Relaxed surfaces of Bi2SbTe3 (P-3m1)

Miller indices refer to the conventional cell with roughly a = 4.5 Å, c = 24.5 Å. A slab's termination, or an adsorbate's site, needn't be the most stable one. Unless it was free, the lattice is the bulk crystal's, which may come from another functional.

A (0001) slab (4 Bi, 2 Sb and 6 Te atoms), relaxed in r2SCAN+D4:
12
Lattice="4.3865 0 0 -2.1933 3.7989 0 0 0 36.2487" pbc="T T F"
Te 0 2.533 7.234
Bi 0 0 8.937
Te 2.193 1.266 10.996
Bi 0 2.533 13.033
Te 0 0 14.759
Sb 2.193 1.266 17.379
Sb 0 2.533 18.869
Te 0 0 21.49
Bi 2.193 1.266 23.216
Te 0 2.533 25.252
Bi 0 0 27.312
Te 2.193 1.266 29.015

A (10-10) slab (20 Bi, 10 Sb and 30 Te atoms), relaxed in r2SCAN+D4:
60
Lattice="4.3865 0 0 0 24.8503 0 0 0 35.9868" pbc="T T F"
Te 0 23.723 7.375
Te 2.193 9.332 8.281
Bi 2.193 22.086 8.404
Bi 0 7.755 9.426
Te 0 19.601 9.664
Sb 0 13.809 10.269
Te 2.193 5.316 10.728
Bi 2.193 17.824 10.976
Te 2.193 23.326 11.091
Sb 2.193 12.185 11.284
Bi 0 3.371 12.087
Te 0 9.066 12.101
Bi 0 21.507 12.191
Te 0 15.886 12.279
Bi 2.193 7.187 13.1
Te 2.193 1.635 13.41
Te 2.193 19.393 13.477
Sb 2.193 13.43 13.878
Te 0 5.173 14.528
Te 0 23.232 14.823
Sb 0 11.808 14.927
Bi 0 17.493 15.104
Te 2.193 9.016 15.808
Bi 2.193 3.238 15.968
Bi 2.193 21.622 16.191
Te 2.193 15.846 16.358
Bi 0 7.324 17.012
Te 0 1.559 17.322
Sb 0 13.213 17.45
Te 0 19.521 17.491
Te 2.193 5.329 18.496
Sb 2.193 11.638 18.537
Te 2.193 23.291 18.665
Bi 2.193 17.526 18.975
Te 0 9.004 19.629
Bi 0 3.228 19.796
Bi 0 21.612 20.019
Te 0 15.834 20.179
Bi 2.193 7.357 20.883
Sb 2.193 13.042 21.06
Te 2.193 1.618 21.163
Te 2.193 19.677 21.458
Sb 0 11.42 22.109
Te 0 5.458 22.51
Te 0 23.215 22.577
Bi 0 17.663 22.887
Te 2.193 8.965 23.708
Bi 2.193 3.343 23.796
Te 2.193 15.784 23.886
Bi 2.193 21.479 23.9
Sb 0 12.665 24.703
Te 0 1.524 24.896
Bi 0 7.026 25.011
Te 0 19.534 25.259
Sb 2.193 11.041 25.718
Te 2.193 5.249 26.323
Bi 2.193 17.095 26.561
Bi 0 2.764 27.583
Te 0 15.518 27.706
Te 2.193 1.128 28.611

A (10-16) slab (16 Bi, 8 Sb and 24 Te atoms), relaxed in r2SCAN+D4 with the first 19 atoms held:
48
Lattice="4.3865 0 0 0 33.7203 0 0 0 25.1282" pbc="T T F"
Te 2.193 23.721 10.636
Te 2.193 9.069 10.943
Bi 0 25.838 10.859
Bi 0 11.197 11.176
Te 2.193 28.207 11.313
Te 2.193 13.556 11.622
Bi 0 30.566 11.759
Te 2.193 32.693 11.992
Bi 0 15.924 12.076
Te 2.193 18.041 12.299
Sb 0 1.759 12.829
Sb 2.193 3.715 12.905
Te 0 21.153 13.435
Te 0 6.502 13.743
Bi 2.193 23.271 13.659
Bi 2.193 8.629 13.976
Te 0 25.639 14.113
Te 0 10.988 14.421
Bi 2.193 27.998 14.559
Sb 0 6.991 7.627
Sb 2.193 8.875 7.924
Te 0 26.411 7.961
Te 0 11.779 8.239
Bi 2.193 28.594 8.35
Te 0 30.853 8.608
Bi 2.193 13.974 8.677
Te 0 16.192 8.918
Bi 2.193 33.376 8.963
Te 0 1.61 9.168
Bi 2.193 18.773 9.415
Te 0 20.739 9.479
Sb 2.193 4.244 10.086
Sb 0 6.141 10.35
Te 0 30.086 14.819
Bi 2.193 13.491 15.054
Sb 2.193 32.85 15.136
Te 0 15.561 15.204
Sb 0 0.964 15.549
Te 2.193 18.499 16.269
Bi 0 20.467 16.332
Te 2.193 3.78 16.604
Bi 0 5.757 16.649
Te 2.193 23.036 16.869
Te 2.193 8.378 17.063
Bi 0 25.249 17.057
Te 2.193 27.469 17.449
Bi 0 10.6 17.455
Te 2.193 12.787 17.884

A (21-33) slab (32 Bi, 16 Sb and 48 Te atoms), relaxed in r2SCAN+D4 with the first 36 atoms held:
96
Lattice="11.6057 0 0 0.829 25.2208 0 0 0 25.8292" pbc="T T F"
Te 9.948 7.455 10.925
Sb 7.461 10.117 10.901
Bi 0.829 5.673 11.102
Te 3.316 3.582 11.225
Bi 5.803 1.478 11.346
Te 11.606 21.832 11.474
Te 9.119 24.931 11.526
Bi 2.487 20.065 11.654
Te 4.974 17.961 11.775
Bi 7.461 15.869 11.898
Sb 0.829 11.425 12.099
Te 9.948 14.088 12.075
Te 5.803 7.209 12.34
Sb 3.316 9.872 12.315
Bi 8.29 5.428 12.517
Te 10.777 3.336 12.64
Bi 1.658 1.233 12.761
Te 7.461 21.587 12.889
Te 4.974 24.686 12.94
Bi 9.948 19.819 13.068
Te 0.829 17.716 13.189
Bi 3.316 15.624 13.313
Sb 8.29 11.18 13.514
Te 5.803 13.843 13.489
Sb 10.777 9.627 13.73
Te 1.658 6.964 13.754
Bi 4.145 5.183 13.931
Te 6.632 3.091 14.055
Bi 9.119 0.987 14.176
Te 3.316 21.342 14.304
Te 0.829 24.44 14.355
Bi 5.803 19.574 14.483
Te 8.29 17.47 14.604
Bi 10.777 15.379 14.727
Sb 4.145 10.935 14.928
Te 1.658 13.597 14.904
Te 12.304 22.644 7.234
Te 5.798 18.85 7.46
Bi 3.052 20.902 7.595
Te 10.79 14.919 7.725
Bi 8.311 16.593 7.717
Te 6.625 7.963 8.031
Bi 8.986 6.158 8.421
Sb 1.692 12.29 8.351
Te 11.658 4.208 8.529
Sb 3.766 10.339 8.486
Bi 2.593 1.936 8.628
Te 8.217 22.449 8.567
Te 5.089 0.44 8.724
Te 1.646 18.626 8.739
Bi 10.657 20.88 8.805
Bi 4.292 16.896 9.034
Te 6.573 14.738 9.059
Te 2.427 7.847 9.314
Bi 4.933 6.255 9.625
Sb 11.434 10.497 9.588
Sb 9.105 12.184 9.678
Te 7.505 4.052 9.765
Bi 10.099 2.072 10.005
Bi 6.692 20.423 10.018
Te 0.88 0.086 10.101
Te 4.115 22.12 10.071
Te 9.068 18.076 10.238
Bi 11.599 15.917 10.279
Te 2.499 14.237 10.46
Sb 4.975 11.63 10.738
Sb 6.631 9.422 15.091
Te 9.107 6.815 15.369
Bi 11.613 5.134 15.55
Te 2.537 2.975 15.591
Te 10.726 20.966 15.728
Bi 4.913 0.629 15.812
Bi 1.506 18.98 15.824
Te 8.32 24.153 15.758
Te 4.101 17 16.064
Sb 2.501 8.868 16.152
Sb 11.777 10.555 16.241
Bi 6.672 14.797 16.205
Te 9.178 13.204 16.515
Bi 7.314 4.156 16.795
Te 5.033 6.314 16.77
Bi 0.949 0.172 17.024
Te 9.96 2.426 17.09
Te 6.517 20.612 17.105
Bi 9.013 19.116 17.201
Sb 7.839 10.713 17.343
Te 11.554 16.844 17.3
Te 4.218 23.824 17.262
Bi 2.62 14.894 17.409
Sb 9.914 8.762 17.478
Te 4.981 13.089 17.798
Bi 3.295 4.459 18.112
Te 0.815 6.133 18.104
Bi 8.554 0.15 18.234
Te 5.808 2.202 18.37
Te 11.737 23.628 18.595

A (10-13) slab (12 Bi, 6 Sb and 18 Te atoms), relaxed in r2SCAN+D4 with the first 14 atoms held:
36
Lattice="4.3865 0 0 2.1933 27.3389 0 0 0 24.76" pbc="T T F"
Te 2.193 12.77 10.624
Sb 4.387 9.861 10.683
Sb 2.193 7.976 11.212
Te 4.387 5.067 11.271
Bi 2.193 2.971 11.703
Te 4.387 0.589 12.003
Bi 4.387 25.535 12.299
Te 4.387 20.141 12.611
Te 2.193 23.452 12.736
Bi 2.193 18.058 13.049
Te 4.387 15.664 13.344
Bi 2.193 13.282 13.645
Sb 2.193 8.278 14.136
Te 4.387 11.186 14.077
Sb 4.386 10.021 7.857
Sb 2.193 11.951 7.868
Bi 4.386 4.805 8.31
Te 2.193 6.911 8.303
Te 2.193 2.387 8.589
Bi 2.193 27.335 8.93
Te 2.193 21.791 9.088
Te 4.387 25.266 9.188
Bi 4.387 19.918 9.638
Te 2.193 17.207 9.925
Bi 4.386 15.087 10.245
Sb 4.386 6.416 14.429
Te 2.194 3.373 14.707
Bi 4.387 1.209 15.024
Te 4.387 26.313 15.313
Bi 2.194 23.662 15.703
Te 2.193 18.392 16.076
Te 4.387 21.768 16.227
Bi 4.387 16.303 16.407
Te 2.194 13.906 16.603
Bi 4.387 11.348 16.998
Te 2.193 9.301 17.167

A (10-12) slab (12 Bi, 6 Sb and 18 Te atoms), relaxed in r2SCAN+D4 with the first 14 atoms held:
36
Lattice="4.3865 0 0 0 25.9858 0 0 0 25.5878" pbc="T T F"
Te 2.193 20.449 10.863
Sb 0 8.206 11.092
Te 2.193 5.331 11.537
Bi 0 18.443 11.573
Bi 0 3.311 12.244
Te 2.193 16.11 12.184
Bi 0 13.789 12.799
Te 2.193 0.99 12.858
Te 2.193 11.769 13.506
Bi 0 24.643 13.469
Sb 0 8.894 13.951
Te 2.193 22.637 14.18
Te 0 19.339 14.496
Sb 2.193 7.096 14.725
Te 0 21.701 7.254
Te 0 6.638 7.974
Bi 2.193 19.872 7.955
Bi 2.193 4.765 8.629
Te 0 17.279 8.636
Bi 2.193 15.134 9.259
Te 0 2.237 9.467
Te 0 13.02 9.866
Bi 2.193 25.898 9.947
Sb 2.193 10.038 10.633
Te 0 23.854 10.555
Bi 2.193 17.253 15.091
Te 0 4.18 15.443
Te 0 14.966 15.74
Bi 2.193 1.916 15.919
Bi 2.193 12.494 16.423
Te 0 25.833 16.486
Te 0 10.518 16.873
Bi 2.193 23.211 17.1
Sb 2.193 7.446 17.53
Sb 0 5.557 17.929
Te 0 21.414 17.85

A (21-32) slab (32 Bi, 16 Sb and 48 Te atoms), relaxed in r2SCAN+D4 with the first 40 atoms held:
96
Lattice="11.6057 0 0 -3.3159 25.0156 0 0 0 27.1731" pbc="T T F"
Sb 4.974 12.206 11.295
Te 0.829 0.477 11.385
Te 0 22.396 11.509
Sb 7.461 10.667 11.599
Te 9.948 8.01 11.774
Bi 2.487 20.641 11.788
Te 4.974 18.548 12.028
Bi 0.829 6.242 12.051
Te 3.316 4.16 12.292
Bi 7.461 16.466 12.269
Bi 5.803 2.067 12.532
Te -1.658 14.698 12.547
Sb 0.829 12.041 12.721
Te 8.29 0.312 12.811
Te 7.461 22.231 12.935
Sb 3.316 10.502 13.025
Te 5.803 7.845 13.2
Bi -1.658 20.476 13.214
Bi 8.29 6.077 13.478
Te 0.829 18.383 13.454
Te 10.777 3.995 13.719
Bi 3.316 16.302 13.696
Bi 1.658 1.902 13.959
Te 5.803 14.533 13.973
Sb 8.29 11.876 14.148
Te 4.145 0.147 14.238
Te 3.316 22.066 14.362
Sb -0.829 10.338 14.452
Te 1.658 7.681 14.626
Bi 5.803 20.312 14.641
Bi 4.145 5.912 14.904
Te 8.29 18.218 14.881
Te 6.632 3.831 15.145
Bi -0.829 16.137 15.122
Bi 9.119 1.737 15.385
Te 1.658 14.368 15.399
Sb 4.145 11.711 15.574
Te 8.29 24.998 15.664
Te -0.829 21.902 15.788
Sb 6.632 10.173 15.878
Te 0.705 22.995 7.253
Te 5.794 19.193 7.665
Bi 3.042 21.266 7.693
Bi 8.316 16.977 8.054
Te -0.818 15.286 8.156
Te 8.193 22.84 8.57
Te 6.638 8.339 8.857
Sb 1.681 12.691 8.917
Bi -0.948 21.311 8.904
Te 1.644 19.064 8.973
Sb 3.755 10.749 9.16
Bi 8.998 6.554 9.35
Bi 4.298 17.328 9.35
Te 6.576 15.191 9.483
Te 0.066 4.607 9.577
Bi 2.558 2.265 9.829
Te 5.076 0.82 10.012
Te 2.431 8.3 10.139
Bi 6.69 20.896 10.147
Te 4.132 22.6 10.102
Sb -0.17 10.971 10.266
Sb 9.11 12.656 10.268
Bi 4.941 6.732 10.544
Te 9.075 18.582 10.5
Bi -0.007 16.417 10.652
Te 7.516 4.534 10.816
Te 2.492 14.749 10.923
Bi 10.111 2.551 11.17
Bi 1.495 19.828 16.003
Te 9.114 7.629 16.25
Te 4.09 17.845 16.357
Bi 0.007 5.961 16.521
Bi 6.665 15.647 16.629
Te 2.531 3.796 16.673
Sb 2.496 9.722 16.905
Sb 0.17 11.407 16.907
Bi 4.915 1.482 17.027
Te 9.175 14.078 17.034
Te 4.158 24.794 17.071
Te 6.53 21.559 17.161
Bi -2.558 20.113 17.344
Te -0.066 17.772 17.596
Te 5.03 7.187 17.69
Bi 7.308 5.05 17.823
Bi 2.608 15.825 17.823
Sb 7.851 11.629 18.013
Te 9.962 3.314 18.2
Bi 0.948 1.068 18.269
Sb 9.925 9.687 18.256
Te 4.968 14.039 18.316
Te 0.097 24.554 18.603
Te 0.818 7.092 19.017
Bi 3.29 5.401 19.119
Bi 8.563 1.113 19.48
Te 5.812 3.185 19.508
Te 7.585 24.399 19.92

A (12-33) slab (32 Bi, 16 Sb and 48 Te atoms), relaxed in r2SCAN+D4 with the first 42 atoms held:
96
Lattice="11.6057 0 0 -0.829 25.2208 0 0 0 27.6129" pbc="T T F"
Te 0 24.121 11.474
Te 10.777 9.662 11.552
Te 9.119 20.331 11.645
Te 8.29 5.87 11.723
Te 6.632 16.54 11.817
Te 5.803 2.081 11.894
Sb 4.145 12.406 12.048
Bi 2.487 22.517 12.238
Bi 1.658 8.044 12.318
Bi 10.777 3.93 12.545
Bi 0 18.403 12.465
Sb 9.119 14.041 12.736
Te 7.461 24.366 12.889
Te 6.632 9.907 12.967
Te 4.145 6.116 13.138
Te 4.974 20.577 13.06
Te 2.487 16.785 13.232
Te 1.658 2.326 13.309
Sb 0 12.651 13.462
Bi 9.119 8.289 13.733
Bi 9.948 22.762 13.653
Bi 7.461 18.648 13.88
Bi 6.632 4.175 13.96
Sb 4.974 14.286 14.15
Te 3.316 24.612 14.304
Te 2.487 10.152 14.381
Te 0.829 20.822 14.475
Te 0 6.361 14.553
Te 9.948 17.03 14.646
Te 9.119 2.571 14.724
Sb 7.461 12.897 14.877
Bi 4.974 8.534 15.148
Bi 5.803 23.007 15.068
Bi 3.316 18.894 15.295
Bi 2.487 4.421 15.375
Sb 0.829 14.531 15.565
Te 10.777 24.857 15.718
Te 9.948 10.397 15.796
Te 8.29 21.067 15.89
Te 7.461 6.606 15.968
Te 4.974 2.816 16.139
Te 5.803 17.276 16.061
Te -0.088 8.878 7.229
Te 0.796 23.479 7.259
Bi 3.076 21.883 8.13
Bi 2.255 7.374 8.218
Te 7.387 9.184 8.573
Te 8.234 23.733 8.552
Te 5.839 19.848 8.799
Te 4.997 5.403 8.883
Sb 9.983 13.791 9.005
Bi 9.852 7.829 9.319
Bi 10.675 22.343 9.274
Sb 0.535 12.073 9.516
Bi 8.26 18.004 9.831
Bi 7.58 3.445 9.972
Te 1.669 20.123 10.001
Te 4.129 23.891 10.007
Te 0.852 5.713 10.138
Te 3.293 9.415 10.081
Sb 5.751 13.895 10.182
Te 10.808 16.343 10.233
Te 10.058 2.002 10.511
Bi 5.85 7.748 10.614
Bi 6.698 22.317 10.598
Sb 8.09 12.351 10.676
Bi 3.456 4.006 11.047
Bi 4.217 18.586 10.969
Sb 1.676 13.835 11.42
Sb 3.298 13.103 16.193
Bi 0.757 8.351 16.644
Bi 1.518 22.931 16.566
Sb 8.489 14.587 16.937
Bi 9.881 4.62 17.015
Bi 10.73 19.189 16.999
Te 6.522 24.936 17.102
Te 5.771 10.595 17.38
Sb 10.829 13.043 17.43
Te 1.68 17.522 17.532
Te 4.122 21.225 17.474
Te 0.845 3.046 17.606
Te 3.305 6.814 17.612
Bi 9 23.492 17.641
Bi 8.319 8.934 17.781
Sb 4.439 14.865 18.097
Bi 5.904 4.594 18.339
Bi 6.727 19.108 18.294
Sb 6.597 13.146 18.608
Te -0.023 21.535 18.73
Te 10.74 7.089 18.814
Te 9.192 17.753 19.04
Te 8.345 3.205 19.061
Bi 2.719 19.564 19.395
Bi 1.898 5.054 19.483
Te 4.178 3.459 20.354
Te 5.062 18.059 20.384

A (10-14) slab (16 Bi, 8 Sb and 24 Te atoms), relaxed in r2SCAN+D4 with the first 24 atoms held:
48
Lattice="4.3865 0 0 0 29.1279 0 0 0 24.6997" pbc="T T F"
Te 2.193 16.592 10.471
Sb 0 4.631 10.579
Te 0 28.93 10.594
Bi 0 9.659 10.684
Te 2.193 12.06 10.668
Bi 0 14.471 10.659
Bi 2.193 21.985 10.8
Te 0 24.396 10.79
Bi 2.193 26.797 10.774
Sb 2.193 2.697 10.88
Te 2.193 7.527 10.865
Te 0 19.864 10.988
Te 0 14.61 13.712
Sb 2.193 2.65 13.82
Te 2.193 26.948 13.835
Bi 2.193 7.677 13.925
Te 0 10.078 13.909
Bi 2.193 12.49 13.899
Bi 0 20.003 14.041
Te 2.193 22.415 14.031
Bi 0 24.815 14.015
Sb 0 0.715 14.121
Te 0 5.545 14.106
Te 2.193 17.883 14.229
Te 2.193 1.933 7.318
Te 0 18.738 7.293
Te 0 14.143 7.433
Bi 2.193 16.783 7.503
Bi 0 29.098 7.61
Te 0 9.692 7.702
Bi 2.193 11.952 7.678
Bi 0 24.181 7.737
Te 2.193 26.464 7.71
Sb 0 4.936 7.778
Te 2.193 21.989 7.836
Sb 2.193 6.86 7.862
Sb 2.193 27.615 16.837
Sb 0 0.41 16.922
Te 2.193 12.486 16.863
Te 2.193 8.01 16.99
Bi 0 10.294 16.963
Bi 2.193 22.523 17.021
Te 0 24.782 16.998
Bi 0 5.377 17.089
Bi 2.193 17.692 17.196
Te 0 20.331 17.267
Te 2.193 3.414 17.382
Te 0 15.737 17.407

A (31-43) slab (40 Bi, 20 Sb and 60 Te atoms), relaxed in r2SCAN+D4 with the first 44 atoms held:
120
Lattice="15.8159 0 0 -3.0415 25.0505 0 0 0 24.9695" pbc="T T F"
Te 12.166 22.69 10.55
Sb 1.217 12.446 10.663
Bi 6.083 2.419 10.803
Bi 7.908 16.8 10.863
Bi 12.774 6.522 10.971
Bi -1.217 20.904 11.03
Sb 3.65 10.876 11.171
Te 8.516 0.632 11.284
Te 10.341 15 11.342
Te 15.208 4.41 11.411
Te 6.083 8.189 11.537
Te 1.217 18.779 11.468
Te 7.908 22.557 11.595
Sb 12.774 12.313 11.708
Bi 1.825 2.286 11.849
Bi 3.65 16.667 11.908
Bi 8.516 6.389 12.017
Bi 10.341 20.771 12.076
Sb -0.608 10.743 12.216
Te 4.258 0.499 12.329
Te 6.083 14.867 12.387
Te 10.949 4.277 12.456
Te 12.774 18.646 12.514
Te 1.825 8.056 12.583
Te 3.65 22.424 12.64
Sb 8.516 12.18 12.753
Bi 13.383 2.153 12.894
Bi -0.608 16.534 12.953
Bi 4.258 6.256 13.062
Bi 6.083 20.638 13.121
Sb 10.949 10.61 13.262
Te 0 0.366 13.375
Te 1.825 14.734 13.432
Te 6.691 4.144 13.501
Te 13.383 7.923 13.628
Te 8.516 18.514 13.559
Te -0.608 22.291 13.685
Sb 4.258 12.047 13.798
Bi 9.125 2.02 13.939
Bi 10.949 16.401 13.998
Bi 0 6.123 14.107
Bi 1.825 20.505 14.166
Sb 6.691 10.477 14.307
Te 11.558 0.233 14.42
Te 0.575 5.068 7.148
Te 7.206 8.704 7.302
Te 8.989 23.141 7.442
Bi 3.097 2.846 7.794
Sb 13.964 12.951 7.936
Bi 4.888 17.128 7.86
Bi 9.48 7.04 8.013
Bi 11.238 21.402 8.057
Te 5.552 1.27 8.2
Te 3.036 8.675 8.166
Te 7.314 15.675 8.151
Te -1.863 19.17 8.286
Sb 0.167 10.988 8.396
Te 4.782 23.148 8.426
Te 12.204 4.967 8.451
Bi 14.717 3.136 8.719
Bi 5.367 7.056 8.851
Bi 0.445 17.316 8.93
Bi 7.123 21.49 8.935
Te 1.247 1.055 9.148
Te 14.536 8.567 9.068
Sb 9.763 13.223 9.058
Te 9.722 19.124 9.058
Sb 11.965 11.34 9.164
Te 3.029 15.358 9.208
Te 8.014 4.91 9.387
Bi 1.177 6.781 9.418
Te 0.517 22.775 9.451
Bi 12.164 17.293 9.706
Bi 10.509 2.672 9.773
Bi 2.994 21.375 9.918
Te -1.245 15.15 10.032
Sb 7.89 11.288 10.134
Sb 5.509 12.967 10.097
Te 12.84 0.878 10.309
Te 3.572 4.54 10.273
Te 5.444 18.791 10.389
Te 10.323 8.367 10.541
Te 13.4 14.556 14.428
Te 2.464 4.132 14.581
Te 4.336 18.383 14.697
Te 10.884 22.046 14.66
Sb 0.018 11.635 14.836
Te 9.153 7.774 14.937
Sb 2.399 9.956 14.872
Bi 4.914 1.548 15.051
Bi 13.215 20.251 15.196
Bi 11.559 5.63 15.263
Te 7.391 0.148 15.519
Bi 6.731 16.142 15.551
Te -0.106 18.013 15.582
Te 4.879 7.565 15.762
Sb 11.758 11.583 15.806
Te 6.661 21.868 15.822
Te 14.002 3.8 15.912
Sb 13.961 9.701 15.911
Te 9.188 14.357 15.902
Bi 0.785 1.433 16.035
Bi 7.463 5.607 16.039
Bi 2.541 15.867 16.119
Bi 9.007 19.787 16.251
Te 11.52 17.956 16.519
Te 0.085 24.825 16.543
Sb 7.741 11.935 16.573
Te 9.771 3.753 16.684
Te 0.594 7.248 16.819
Te 4.872 14.248 16.803
Te 2.356 21.653 16.769
Bi 12.485 1.522 16.913
Sb 9.76 9.972 17.033
Bi -1.572 15.883 16.956
Bi 3.019 5.795 17.109
Bi 4.811 20.077 17.175
Te 11.693 24.833 17.527
Te 0.702 14.22 17.667
Te 7.333 17.855 17.821

A (10-12) slab (20 Bi, 10 Sb and 30 Te atoms), relaxed in r2SCAN+D4:
60
Lattice="4.3865 0 0 0 25.9858 0 0 0 32.3084" pbc="T T F"
Te 0 21.907 7.177
Te 0 6.479 7.818
Sb 2.193 8.357 7.755
Bi 2.193 20.069 7.841
Te 0 17.38 8.369
Bi 2.193 3.997 8.891
Bi 2.193 15.188 9.185
Te 0 1.959 9.332
Bi 2.193 25.252 9.355
Te 0 13.028 9.664
Sb 2.193 9.599 10.362
Te 0 23.743 10.637
Te 2.193 20.504 10.787
Bi 0 18.42 11.235
Sb 0 7.934 11.295
Te 2.193 5.147 11.589
Te 2.193 16.075 11.992
Bi 0 3.136 12.417
Bi 0 13.646 12.625
Te 2.193 0.944 12.963
Te 2.193 11.717 13.419
Bi 0 24.668 13.594
Sb 0 8.864 14.021
Te 2.193 22.635 14.26
Te 0 19.374 14.35
Sb 2.193 7.073 14.758
Bi 2.193 17.467 15.133
Te 0 4.14 15.244
Te 0 15.022 15.597
Bi 2.193 2.063 15.917
Bi 2.193 12.816 16.391
Te 0 25.843 16.711
Te 0 10.739 17.064
Bi 2.193 23.398 17.175
Sb 2.193 7.806 17.55
Te 2.193 18.23 18.049
Te 0 21.49 17.958
Sb 0 6.014 18.287
Bi 0 16.196 18.715
Te 2.193 3.162 18.89
Te 2.193 13.935 19.346
Bi 0 1.232 19.683
Bi 0 11.742 19.891
Te 2.193 24.789 20.317
Te 2.193 9.732 20.72
Sb 0 6.945 21.014
Bi 0 22.445 21.074
Te 2.193 20.361 21.521
Te 0 17.122 21.672
Sb 2.193 5.28 21.946
Te 0 1.851 22.645
Te 0 12.919 22.977
Bi 2.193 15.612 22.954
Bi 2.193 25.676 23.123
Bi 2.193 10.882 23.417
Te 0 23.485 23.94
Te 0 8.4 24.49
Bi 2.193 20.796 24.467
Sb 2.193 6.522 24.554
Te 0 18.958 25.131

A (10-17) slab (16 Bi, 8 Sb and 24 Te atoms), relaxed in r2SCAN+D4 with the first 20 atoms held:
48
Lattice="4.3865 0 0 2.1933 36.396 0 0 0 25.104" pbc="T T F"
Te 2.193 22.638 10.644
Te 2.193 12.427 10.845
Bi 4.387 24.732 11.03
Sb 4.387 0.572 11.142
Sb 2.193 2.517 11.368
Bi 4.387 14.754 11.48
Te 2.193 27.058 11.665
Te 2.193 16.847 11.866
Bi 4.387 29.376 12.291
Te 4.387 5.231 12.418
Te 2.193 31.479 12.686
Bi 2.193 7.334 12.813
Te 4.387 19.863 13.238
Te 4.387 9.652 13.439
Bi 2.193 21.956 13.624
Sb 4.387 34.193 13.736
Sb 2.193 36.138 13.962
Bi 2.193 11.978 14.074
Te 4.387 24.283 14.259
Te 4.387 14.072 14.46
Te 4.387 10.911 7.243
Bi 2.193 13.096 7.96
Te 4.387 25.522 8.188
Te 4.387 15.267 8.28
Sb 2.193 3.49 8.699
Bi 2.193 27.667 8.767
Bi 2.193 17.799 9.048
Sb 4.387 5.285 9.206
Te 4.387 29.901 9.215
Te 4.387 19.754 9.256
Te 2.193 7.978 9.71
Bi 2.193 32.42 9.758
Bi 4.387 10.031 10.001
Te 4.387 34.351 10.131
Te 2.193 2.359 14.973
Bi 2.193 26.679 15.103
Bi 4.387 4.29 15.346
Te 4.387 28.732 15.394
Te 2.193 16.956 15.847
Te 2.193 6.809 15.889
Sb 2.193 31.425 15.898
Bi 4.387 18.911 16.056
Bi 4.387 9.042 16.337
Sb 4.387 33.22 16.405
Te 2.193 21.443 16.824
Te 2.193 11.188 16.915
Bi 4.387 23.614 17.144
Te 2.193 25.799 17.861
